Relaxed structures from a DFT study of a free-standing (001) film of 6 cation layers cut from polar orthorhombic (Pca21) HfO2; polar axis c, 1×2 cell, with 2 × (OH⁻ added on the positive face and H⁺ added on the negative face), doped with 1 Nb for Hf and 1 N for O per 52 Å² cell

They can include metastable forms, forms that only their symmetry keeps from distorting, and reference structures, such as a clean host or a free molecule. Many lattices were held, and may come from another functional. Learned potentials proposed many of the starting structures, and made any amorphous part.

A film (4 H, 23 Hf, 1 N, 1 Nb and 49 O atoms), relaxed in r2SCAN+rVV10:
78
Lattice="5.0147 0 0 0 10.4495 0 0 0 30.5" pbc="T T F"
H 1.467 1.944 7.009
O 2.088 1.311 7.4
H 3.399 4.786 7.404
O 2.637 4.167 7.452
O 4.596 6.002 8.078
O 0.539 8.622 8.153
O 0.231 3.234 8.295
O 4.309 0.625 8.689
Hf 3.464 2.472 8.697
Hf 1.129 4.923 8.749
Hf 1.122 10.428 8.784
Hf 3.985 7.707 8.893
O 2.306 6.525 9.738
O 2.713 9.173 9.759
O 2.115 1.358 9.999
O 2.628 3.889 9.987
O 0.356 4.65 10.674
O 4.644 7.218 10.674
O 0.417 9.819 10.725
O 4.449 2.126 10.806
Hf 3.648 0.276 11.111
Hf 3.566 5.383 11.204
Hf 1.45 8.073 11.151
Hf 1.259 2.814 11.289
O 2.28 6.616 12.388
O 2.771 9.218 12.372
O 2.254 1.362 12.465
O 2.675 4.012 12.484
O 4.602 0.662 13.097
O 4.581 5.889 13.069
O 0.447 8.481 13.083
O 0.388 3.293 13.18
Hf 3.64 2.43 13.699
Hf 1.3 5.094 13.738
Hf 3.703 7.689 13.684
Hf 1.336 10.277 13.68
O 2.299 6.497 14.945
O 2.28 1.249 14.963
O 2.712 3.877 14.98
O 2.741 9.093 14.964
O 4.652 7.177 15.532
O 4.605 1.961 15.562
O 0.367 4.595 15.593
O 0.406 9.8 15.571
Hf 3.697 0.182 16.197
Hf 1.316 2.818 16.175
Hf 3.632 5.443 16.227
Hf 1.344 8.013 16.223
O 2.308 1.414 17.447
O 2.679 4.02 17.506
O 2.308 6.651 17.493
O 2.774 9.236 17.554
O 4.706 0.752 18.029
O 0.344 3.279 18.025
O 4.625 5.947 18.047
O 0.374 8.526 18.042
Hf 3.618 2.487 18.611
Hf 1.386 10.304 18.671
Hf 1.195 5.006 18.827
Hf 3.664 7.661 18.808
O 2.626 1.182 20.001
O 2.629 3.688 20.009
O 2.286 6.353 19.994
O 2.766 8.994 20.328
O 0.385 9.784 20.294
O 0.158 4.459 20.538
O 4.683 7.017 20.577
Hf 3.461 5.26 21.218
Hf 1.112 8.098 21.33
O 0.05 1.78 21.401
Nb 1.812 2.436 21.497
Hf 3.942 10.434 21.493
O 2.555 1.101 22.547
O 2.439 3.944 22.458
N 2.579 6.922 22.624
O 4.868 9.039 22.59
H 3.317 7.577 22.91
H 2.212 6.533 23.491

A film (4 H, 23 Hf, 1 N, 1 Nb and 49 O atoms), relaxed in r2SCAN+rVV10:
78
Lattice="5.0147 0 0 0 10.4495 0 0 0 30.4" pbc="T T F"
H 1.509 1.887 6.991
O 2.126 1.257 7.392
O 2.671 4.118 7.445
H 3.433 4.737 7.397
O 4.629 5.952 8.075
O 0.568 8.575 8.142
O 0.266 3.185 8.293
O 4.344 0.577 8.697
Hf 3.497 2.425 8.692
Hf 1.164 4.875 8.744
Hf 1.157 10.377 8.779
Hf 4.019 7.658 8.889
O 2.341 6.476 9.736
O 2.745 9.124 9.748
O 2.148 1.312 9.989
O 2.665 3.843 9.98
O 0.393 4.605 10.67
O 4.678 7.171 10.671
O 0.453 9.768 10.721
O 4.482 2.082 10.808
Hf 3.683 0.229 11.1
Hf 1.485 8.023 11.148
Hf 3.604 5.335 11.201
Hf 1.295 2.767 11.283
O 2.317 6.567 12.389
O 2.807 9.167 12.36
O 2.288 1.312 12.45
O 2.713 3.964 12.473
O 4.634 0.611 13.087
O 4.616 5.841 13.079
O 0.481 8.428 13.083
O 0.428 3.252 13.174
Hf 3.683 2.383 13.687
Hf 1.344 5.048 13.736
Hf 3.736 7.642 13.686
Hf 1.369 10.23 13.668
O 2.315 1.208 14.935
O 2.766 9.051 14.94
O 2.757 3.835 14.959
O 2.331 6.455 14.953
O 4.654 1.917 15.55
O 0.42 4.561 15.607
O 4.67 7.138 15.562
O 0.435 9.749 15.571
Hf 3.708 0.15 16.175
Hf 1.38 2.764 16.181
Hf 3.68 5.375 16.224
Hf 1.372 7.981 16.213
O 2.363 1.361 17.415
O 2.75 3.957 17.466
O 2.304 6.574 17.499
O 2.775 9.173 17.502
O 4.703 0.67 18.01
O 0.422 3.256 18.036
O 4.614 5.879 18.126
O 0.394 8.456 18.091
Hf 3.73 2.401 18.672
Hf 1.313 5.007 18.746
Hf 1.391 10.273 18.669
Hf 3.653 7.641 18.779
O 2.4 1.233 19.884
O 2.742 3.786 19.909
O 2.249 6.418 20.052
O 2.73 9.047 20.145
O 0.414 9.834 20.394
O 0.337 4.432 20.583
O 4.748 1.888 20.74
O 4.633 7.047 20.663
Hf 3.585 5.202 21.133
Nb 1.121 8.119 21.195
Hf 3.704 0.216 21.28
Hf 1.61 2.671 21.315
O 2.388 1.193 22.414
O 2.584 4.135 22.395
O 2.062 7.674 22.595
N 4.639 9.113 22.62
H 3.958 8.46 23.011
H 0.179 9.443 23.409

A film (4 H, 23 Hf, 1 N, 1 Nb and 49 O atoms), relaxed in r2SCAN+rVV10:
78
Lattice="5.0147 0 0 0 10.4495 0 0 0 30.4" pbc="T T F"
H 1.527 1.948 6.982
O 2.152 1.31 7.361
O 2.706 4.162 7.41
H 3.469 4.78 7.361
O 4.665 5.997 8.036
O 0.606 8.618 8.108
O 0.297 3.229 8.242
O 4.376 0.619 8.649
Hf 3.533 2.466 8.655
Hf 1.197 4.916 8.703
Hf 1.19 10.422 8.742
Hf 4.054 7.702 8.851
O 2.376 6.518 9.692
O 2.781 9.168 9.712
O 2.694 3.881 9.945
O 2.181 1.353 9.96
O 0.424 4.642 10.626
O 4.712 7.212 10.633
O 0.485 9.812 10.68
O 4.518 2.126 10.757
Hf 3.718 0.275 11.066
Hf 1.521 8.067 11.104
Hf 3.637 5.373 11.157
Hf 1.325 2.809 11.251
O 2.351 6.606 12.34
O 2.843 9.212 12.324
O 2.323 1.362 12.427
O 2.741 4.008 12.441
O 4.673 0.663 13.037
O 4.657 5.873 13.021
O 0.526 8.472 13.035
O 0.451 3.294 13.148
Hf 3.778 7.677 13.626
Hf 1.397 10.277 13.629
Hf 3.709 2.424 13.665
Hf 1.381 5.084 13.702
O 2.341 1.244 14.931
O 2.779 3.862 14.933
O 2.393 6.481 14.888
O 2.82 9.092 14.918
O 4.743 7.139 15.445
O 4.673 1.954 15.522
O 0.453 9.8 15.492
O 0.479 4.596 15.623
Hf 1.409 8.024 16.121
Hf 3.734 0.182 16.173
Hf 1.391 2.773 16.176
Hf 3.732 5.43 16.174
O 2.343 1.391 17.443
O 2.78 3.983 17.408
O 2.376 6.636 17.413
O 2.775 9.241 17.563
O 0.38 8.459 17.836
O 4.723 0.748 17.947
O 0.382 3.331 18.106
O 4.64 5.956 18.106
Hf 1.425 5.117 18.55
Hf 3.675 2.429 18.703
Hf 1.319 10.24 18.663
Hf 3.75 7.72 18.838
N 2.583 3.867 19.947
O 4.881 9.395 19.937
O 2.305 1.186 19.961
O 2.147 6.427 19.961
O 2.402 9.079 20.323
O 4.742 1.706 20.617
O 4.469 6.932 20.695
Hf 3.733 0.053 21.208
Hf 1.43 2.768 21.224
O 5.002 4.339 21.171
Nb 3.305 5.183 21.213
Hf 0.907 8.094 21.35
O 2.376 1.234 22.483
O 2.436 4.11 22.487
O 2.172 6.849 22.488
O 4.878 9.383 22.455
H 2.513 1.41 23.418
H 2.004 6.512 23.372

A film (4 H, 23 Hf, 1 N, 1 Nb and 49 O atoms), relaxed in r2SCAN+rVV10:
78
Lattice="5.0147 0 0 0 10.4495 0 0 0 30.6" pbc="T T F"
H 1.551 1.969 6.985
O 2.174 1.334 7.371
O 2.724 4.19 7.421
H 3.486 4.808 7.373
O 4.684 6.024 8.045
O 0.622 8.646 8.119
O 0.316 3.256 8.257
O 4.395 0.648 8.669
Hf 3.55 2.495 8.667
Hf 1.215 4.944 8.716
Hf 1.209 0 8.754
Hf 4.072 7.728 8.863
O 2.394 6.545 9.706
O 2.799 9.195 9.723
O 2.199 1.383 9.968
O 2.713 3.91 9.957
O 0.443 4.67 10.639
O 4.731 7.239 10.644
O 0.506 9.839 10.694
O 4.535 2.155 10.775
Hf 3.736 0.302 11.075
Hf 1.541 8.093 11.117
Hf 3.655 5.401 11.172
Hf 1.345 2.837 11.263
O 2.864 9.238 12.336
O 2.343 1.386 12.43
O 2.371 6.633 12.356
O 2.761 4.036 12.456
O 4.691 0.689 13.048
O 4.677 5.901 13.036
O 0.544 8.496 13.045
O 0.477 3.322 13.165
Hf 3.799 7.704 13.641
Hf 1.415 10.301 13.637
Hf 3.729 2.452 13.671
Hf 1.398 5.113 13.721
O 2.366 1.27 14.919
O 2.412 6.513 14.905
O 2.838 9.115 14.931
O 2.805 3.895 14.952
O 4.698 1.978 15.528
O 4.759 7.172 15.469
O 0.478 9.822 15.505
O 0.493 4.63 15.64
Hf 1.432 8.045 16.146
Hf 3.749 0.204 16.167
Hf 1.419 2.803 16.172
Hf 3.741 5.468 16.203
O 2.387 1.413 17.405
O 2.81 4.015 17.447
O 2.365 6.649 17.437
O 2.802 9.264 17.58
O 4.756 0.77 17.946
O 0.402 8.497 17.873
O 0.436 3.339 18.084
O 4.664 6.003 18.128
Hf 1.396 5.124 18.581
Hf 3.733 2.428 18.662
Hf 1.336 10.251 18.692
Hf 3.789 7.8 18.893
O 2.346 1.268 19.865
O 2.643 3.832 19.923
O 2.307 6.36 19.936
O 4.916 9.464 20.017
O 2.442 9.125 20.324
O 4.781 1.788 20.623
O 4.552 7.018 20.749
O 0.101 4.446 20.861
Hf 1.53 2.655 21.25
Nb 3.446 5.273 21.162
Hf 3.679 0.2 21.321
Hf 0.949 8.227 21.428
O 2.401 1.318 22.4
O 2.593 4.215 22.392
O 2.258 6.921 22.455
N 4.914 9.514 22.609
H 2.089 6.528 23.316
H 4.959 9.643 23.615

A film (4 H, 23 Hf, 1 N, 1 Nb and 49 O atoms), relaxed in r2SCAN+rVV10:
78
Lattice="5.0147 0 0 0 10.4495 0 0 0 30.4" pbc="T T F"
H 1.516 1.939 6.991
O 2.141 1.302 7.371
O 2.694 4.154 7.422
H 3.456 4.773 7.372
O 4.652 5.989 8.046
O 0.593 8.611 8.121
O 0.286 3.221 8.256
O 4.364 0.612 8.664
Hf 3.52 2.46 8.666
Hf 1.184 4.909 8.715
Hf 1.178 10.416 8.753
Hf 4.041 7.694 8.861
O 2.362 6.512 9.703
O 2.768 9.162 9.723
O 2.169 1.347 9.969
O 2.682 3.875 9.956
O 0.412 4.636 10.639
O 4.699 7.206 10.643
O 0.475 9.807 10.694
O 4.505 2.119 10.772
Hf 3.705 0.268 11.076
Hf 1.508 8.059 11.115
Hf 3.623 5.367 11.169
Hf 1.314 2.802 11.261
O 2.831 9.205 12.334
O 2.312 1.354 12.434
O 2.339 6.601 12.352
O 2.729 4.002 12.455
O 4.644 5.869 13.03
O 0.511 8.464 13.045
O 4.659 0.656 13.051
O 0.443 3.285 13.159
Hf 3.764 7.67 13.638
Hf 1.385 10.268 13.637
Hf 3.698 2.42 13.673
Hf 1.362 5.078 13.716
O 2.334 1.236 14.93
O 2.771 3.861 14.948
O 2.377 6.476 14.9
O 2.804 9.082 14.928
O 4.663 1.949 15.536
O 4.722 7.139 15.464
O 0.445 9.792 15.5
O 0.452 4.589 15.621
Hf 1.393 8.007 16.14
Hf 3.726 0.171 16.164
Hf 1.39 2.777 16.173
Hf 3.704 5.432 16.201
O 2.347 1.372 17.436
O 2.772 3.986 17.444
O 2.341 6.628 17.431
O 2.783 9.229 17.564
O 0.38 8.474 17.868
O 4.724 0.734 17.953
O 0.418 3.293 18.062
O 4.645 5.973 18.112
Hf 3.72 2.403 18.644
Hf 1.354 5.09 18.631
Hf 1.326 10.213 18.68
Hf 3.714 7.757 18.849
O 2.33 1.242 19.949
O 2.718 3.795 19.895
O 2.36 6.338 19.908
O 4.819 9.466 19.959
N 2.331 9.07 20.388
O 0.269 4.422 20.63
O 4.746 1.762 20.658
O 4.652 7.055 20.735
Hf 3.681 0.127 21.21
Hf 1.49 2.804 21.167
Hf 3.5 5.266 21.151
Nb 0.93 8.296 21.401
O 2.501 4.092 22.402
O 2.342 1.254 22.503
O 2.07 7.018 22.502
O 4.986 9.505 22.476
H 1.727 6.453 23.203
H 2.517 1.521 23.409

A film (4 H, 23 Hf, 1 N, 1 Nb and 49 O atoms), relaxed in r2SCAN+rVV10:
78
Lattice="5.0147 0 0 0 10.4495 0 0 0 30.4" pbc="T T F"
H 1.509 1.96 6.977
O 2.137 1.323 7.352
O 2.696 4.173 7.405
H 3.458 4.792 7.357
O 4.655 6.009 8.026
O 0.609 8.62 8.116
O 0.286 3.24 8.234
O 4.365 0.625 8.615
Hf 3.522 2.473 8.644
Hf 1.185 4.926 8.696
Hf 1.177 10.435 8.735
Hf 4.044 7.713 8.843
O 2.367 6.527 9.682
O 2.776 9.18 9.724
O 2.682 3.888 9.94
O 2.175 1.36 9.953
O 0.41 4.65 10.618
O 4.704 7.219 10.622
O 4.511 2.125 10.74
O 0.472 9.829 10.671
Hf 3.702 0.283 11.069
Hf 3.621 5.382 11.148
Hf 1.505 8.08 11.096
Hf 1.314 2.817 11.243
O 2.343 6.623 12.326
O 2.834 9.22 12.348
O 2.308 1.371 12.424
O 2.728 4.022 12.441
O 4.661 0.67 13.032
O 4.648 5.896 13.012
O 0.505 8.486 13.005
O 0.432 3.305 13.129
Hf 3.768 7.689 13.604
Hf 1.367 10.277 13.64
Hf 3.692 2.434 13.664
Hf 1.356 5.089 13.702
O 2.351 1.222 14.922
O 2.755 3.861 14.938
O 2.434 6.482 14.854
O 2.773 9.016 14.978
O 4.853 7.163 15.442
O 4.677 1.963 15.5
O 0.443 9.803 15.482
O 0.442 4.615 15.592
Hf 3.739 0.188 16.165
Hf 1.377 2.804 16.169
Hf 3.681 5.446 16.206
Nb 1.427 7.964 16.181
O 2.361 1.436 17.42
O 2.765 4.024 17.434
N 2.305 6.731 17.387
O 2.757 9.306 17.552
O 0.337 8.523 17.755
O 4.728 0.792 17.924
O 0.398 3.341 18.045
O 4.61 5.985 18.111
Hf 1.349 5.149 18.612
Hf 1.33 10.3 18.644
Hf 3.707 2.454 18.667
Hf 3.688 7.741 18.803
O 2.314 1.253 19.918
O 2.647 3.856 19.883
O 4.928 9.473 19.922
O 2.207 6.433 19.962
O 2.435 9.117 20.266
O 4.725 1.752 20.634
O 0.182 4.403 20.716
O 4.536 7.032 20.676
Hf 3.741 0.094 21.198
Hf 1.457 2.815 21.173
Hf 3.408 5.301 21.2
Hf 0.936 8.19 21.344
O 2.287 1.147 22.431
O 2.489 4.018 22.417
O 2.216 6.935 22.486
O 4.87 9.432 22.455
H 2.367 1.278 23.379
H 2.125 6.739 23.423

A film (4 H, 23 Hf, 1 N, 1 Nb and 49 O atoms), relaxed in r2SCAN+rVV10:
78
Lattice="5.0147 0 0 0 10.4495 0 0 0 30.4" pbc="T T F"
H 1.505 1.918 6.988
O 2.125 1.285 7.38
O 2.671 4.139 7.436
H 3.433 4.759 7.389
O 4.632 5.967 8.055
O 0.561 8.597 8.122
O 0.265 3.202 8.28
O 4.345 0.604 8.685
Hf 3.495 2.446 8.679
Hf 1.163 4.892 8.734
Hf 1.157 10.397 8.761
Hf 4.015 7.673 8.866
O 2.339 6.492 9.715
O 2.746 9.143 9.725
O 2.15 1.329 9.98
O 2.666 3.858 9.972
O 4.676 7.182 10.646
O 0.395 4.616 10.66
O 0.454 9.79 10.691
O 4.485 2.101 10.813
Hf 3.689 0.247 11.087
Hf 1.478 8.042 11.121
Hf 3.608 5.35 11.188
Hf 1.302 2.779 11.279
O 2.812 9.182 12.334
O 2.29 1.321 12.447
O 2.313 6.585 12.369
O 2.713 3.98 12.467
O 0.47 8.459 13.013
O 4.635 0.62 13.091
O 4.622 5.844 13.056
O 0.437 3.266 13.183
Hf 3.732 7.683 13.64
Hf 3.689 2.388 13.675
Hf 1.348 5.066 13.719
Hf 1.389 10.22 13.666
O 2.304 1.231 14.942
O 2.413 6.432 14.927
O 2.769 3.84 14.961
N 2.732 8.994 15.009
O 4.651 1.925 15.544
O 4.859 7.13 15.453
O 0.447 4.577 15.628
O 0.418 9.741 15.554
Nb 1.431 8.013 16.116
Hf 3.686 0.145 16.164
Hf 1.372 2.764 16.164
Hf 3.708 5.4 16.201
O 2.341 1.382 17.441
O 2.346 6.675 17.404
O 2.754 4.007 17.451
O 2.811 9.24 17.627
O 0.432 8.468 17.831
O 4.722 0.734 17.971
O 0.399 3.297 18.067
O 4.63 5.973 18.105
Hf 1.332 5.082 18.645
Hf 3.711 2.398 18.66
Hf 1.337 10.25 18.666
Hf 3.764 7.742 18.843
O 2.684 3.809 19.89
O 2.283 6.395 19.911
O 2.333 1.221 19.95
O 4.928 9.433 19.964
O 2.446 9.096 20.338
O 0.241 4.404 20.649
O 4.745 1.74 20.677
O 4.582 7.009 20.713
Hf 3.753 0.088 21.233
Hf 1.488 2.784 21.18
Hf 3.443 5.276 21.173
Hf 0.951 8.193 21.409
O 2.516 4.012 22.413
O 2.311 1.146 22.468
O 2.233 6.879 22.48
O 4.887 9.437 22.502
H 2.402 1.3 23.412
H 2.07 6.538 23.365

A film (4 H, 23 Hf, 1 N, 1 Nb and 49 O atoms), relaxed in r2SCAN+rVV10:
78
Lattice="5.0147 0 0 0 10.4495 0 0 0 30.4" pbc="T T F"
H 1.49 1.955 6.988
O 2.112 1.316 7.367
O 2.674 4.159 7.434
H 3.436 4.778 7.391
O 0.546 8.62 8.027
O 4.635 5.987 8.099
O 0.26 3.227 8.277
O 4.338 0.621 8.642
Hf 3.496 2.456 8.667
Hf 1.174 4.909 8.738
Hf 1.145 10.393 8.711
Hf 4.059 7.709 8.903
O 2.355 6.511 9.719
O 2.728 9.152 9.692
O 2.132 1.318 9.974
O 2.667 3.86 9.969
O 0.388 9.72 10.599
O 0.408 4.615 10.669
O 4.685 7.189 10.695
O 4.487 2.098 10.803
Hf 3.669 0.227 11.044
Hf 1.521 8.069 11.141
Hf 3.615 5.359 11.172
Hf 1.301 2.778 11.264
O 2.303 6.565 12.366
N 2.764 9.264 12.396
O 2.351 1.351 12.459
O 2.735 3.982 12.463
O 4.827 0.637 13.041
O 4.628 5.864 13.053
O 0.489 8.499 13.105
O 0.448 3.269 13.169
Hf 3.717 7.667 13.63
Nb 1.446 10.219 13.599
Hf 3.714 2.412 13.67
Hf 1.353 5.066 13.702
O 2.341 1.159 14.895
O 2.766 3.82 14.945
O 2.357 6.454 14.909
O 2.798 9.058 14.961
O 4.656 1.927 15.53
O 4.698 7.132 15.488
O 0.47 9.781 15.464
O 0.444 4.571 15.623
Hf 1.379 7.981 16.142
Hf 3.747 0.139 16.163
Hf 1.377 2.764 16.168
Hf 3.697 5.416 16.195
O 2.361 1.369 17.409
O 2.757 3.977 17.445
O 2.339 6.614 17.448
O 2.79 9.22 17.573
O 4.735 0.73 17.945
O 0.376 8.473 17.858
O 0.406 3.278 18.056
O 4.633 5.953 18.105
Hf 1.34 5.075 18.648
Hf 3.706 2.4 18.653
Hf 1.346 10.236 18.655
Hf 3.735 7.718 18.836
O 2.33 1.215 19.93
O 2.685 3.804 19.89
O 2.257 6.382 19.947
O 4.949 9.464 19.98
O 2.457 9.081 20.303
O 4.734 1.74 20.676
O 0.233 4.393 20.656
O 4.574 7.009 20.698
Hf 3.755 0.08 21.231
Hf 1.482 2.777 21.175
Hf 3.439 5.269 21.187
Hf 0.949 8.187 21.391
O 2.509 3.999 22.413
O 2.288 1.129 22.455
O 2.239 6.901 22.488
O 4.873 9.413 22.503
H 2.368 1.275 23.401
H 2.137 6.66 23.412

A film (4 H, 23 Hf, 1 N, 1 Nb and 49 O atoms), relaxed in r2SCAN+rVV10:
78
Lattice="5.0147 0 0 0 10.4495 0 0 0 31" pbc="T T F"
H 2.057 3.642 6.997
H 3.238 4.631 7.625
N 2.454 4.016 7.853
O 2.205 1.233 8.114
O 4.624 6.037 8.583
O 0.322 8.797 8.606
O 4.944 3.255 8.859
Nb 3.274 2.394 9.185
Hf 1.028 4.886 9.309
Hf 3.947 7.695 9.431
Hf 1.15 10.438 9.37
O 4.378 0.835 9.62
O 2.277 6.487 10.263
O 2.674 9.174 10.252
O 2.627 3.836 10.448
O 2.116 1.402 10.625
O 0.355 4.587 11.233
O 4.651 7.199 11.194
O 0.446 9.795 11.335
Hf 3.695 0.283 11.735
Hf 3.574 5.359 11.745
Hf 1.464 8.049 11.732
O 4.415 2.162 11.901
Hf 1.283 2.809 11.964
O 2.333 6.587 12.938
O 2.832 9.168 12.899
O 2.691 4.013 13.019
O 2.229 1.295 13.064
O 4.644 5.838 13.575
O 0.528 8.418 13.642
O 4.588 0.515 13.813
O 0.517 3.273 13.91
Hf 3.737 2.376 14.226
Hf 3.773 7.644 14.23
Hf 1.391 10.229 14.28
Hf 1.362 5.095 14.356
O 2.355 1.229 15.523
O 2.829 3.854 15.517
O 2.423 6.465 15.501
O 2.827 9.054 15.513
O 4.772 7.102 16.029
O 4.685 1.94 16.14
O 0.496 9.76 16.157
O 0.512 4.603 16.263
Hf 3.758 0.168 16.742
Hf 1.425 2.763 16.746
Hf 3.731 5.394 16.805
Hf 1.433 7.973 16.757
O 2.379 1.356 18.015
O 2.793 3.956 18.035
O 2.382 6.593 18.037
O 2.827 9.204 18.146
O 4.749 0.706 18.544
O 0.428 8.422 18.484
O 0.438 3.259 18.658
O 4.662 5.935 18.705
Hf 1.366 5.051 19.24
Hf 1.371 10.219 19.236
Hf 3.739 2.38 19.254
Hf 3.767 7.707 19.441
O 2.349 1.193 20.528
O 2.712 3.785 20.483
O 2.288 6.362 20.535
O 4.976 9.455 20.574
O 2.486 9.062 20.888
O 0.26 4.38 21.248
O 4.753 1.73 21.27
O 4.601 6.996 21.298
Hf 3.776 0.067 21.823
Hf 1.506 2.76 21.767
Hf 3.465 5.253 21.779
Hf 0.974 8.178 21.984
O 2.311 1.115 23.049
O 2.534 3.983 23.005
O 2.261 6.887 23.077
O 4.897 9.401 23.096
H 2.394 1.262 23.996
H 2.161 6.649 24.003

A film (4 H, 23 Hf, 1 N, 1 Nb and 49 O atoms), relaxed in r2SCAN+rVV10:
78
Lattice="5.0147 0 0 0 10.4495 0 0 0 30.4" pbc="T T F"
H 1.525 1.885 6.98
O 2.138 1.259 7.394
O 2.655 4.13 7.429
H 3.41 4.749 7.354
O 4.607 5.986 8.067
O 0.252 3.213 8.247
O 0.404 8.605 8.188
Hf 3.5 2.447 8.686
Hf 1.16 4.886 8.739
O 4.373 0.617 8.752
Hf 1.177 10.388 8.791
Nb 4.048 7.594 8.996
O 2.335 6.477 9.676
O 2.755 9.106 9.659
O 2.159 1.326 9.98
O 2.659 3.855 9.965
O 0.405 4.605 10.653
N 4.663 7.213 10.657
O 4.484 2.125 10.817
O 0.531 9.831 10.751
Hf 3.731 0.253 11.085
Hf 1.521 8.035 11.131
Hf 3.616 5.333 11.199
Hf 1.311 2.774 11.293
O 2.857 9.184 12.329
O 2.323 1.324 12.442
O 2.323 6.562 12.362
O 2.72 3.966 12.477
O 4.667 0.633 13.065
O 4.628 5.821 13.067
O 0.538 8.435 13.076
O 0.448 3.258 13.183
Hf 3.779 7.643 13.636
Hf 1.4 10.245 13.643
Hf 3.7 2.395 13.687
Hf 1.362 5.055 13.741
O 2.341 1.216 14.939
O 2.384 6.458 14.911
O 2.822 9.062 14.924
O 2.775 3.84 14.966
O 4.672 1.93 15.542
O 4.731 7.119 15.475
O 0.466 9.776 15.518
O 0.458 4.571 15.641
Hf 1.408 7.987 16.144
Hf 3.741 0.152 16.168
Hf 1.393 2.76 16.19
Hf 3.704 5.409 16.211
O 2.366 1.362 17.439
O 2.769 3.971 17.463
O 2.352 6.608 17.451
O 2.801 9.213 17.563
O 0.399 8.449 17.877
O 4.738 0.722 17.959
O 0.414 3.273 18.08
O 4.641 5.945 18.115
Hf 3.716 2.391 18.679
Hf 1.348 5.069 18.66
Hf 1.351 10.226 18.657
Hf 3.749 7.713 18.844
O 2.329 1.205 19.95
O 2.688 3.798 19.906
O 2.266 6.375 19.955
O 4.952 9.46 19.988
O 2.463 9.073 20.304
O 4.734 1.736 20.688
O 0.236 4.388 20.674
O 4.581 7.003 20.705
Hf 3.756 0.073 21.24
Hf 1.485 2.771 21.19
Hf 3.443 5.264 21.2
Hf 0.954 8.183 21.397
O 2.514 3.993 22.427
O 2.291 1.12 22.469
O 2.243 6.897 22.495
O 4.877 9.406 22.51
H 2.365 1.257 23.418
H 2.139 6.657 23.42
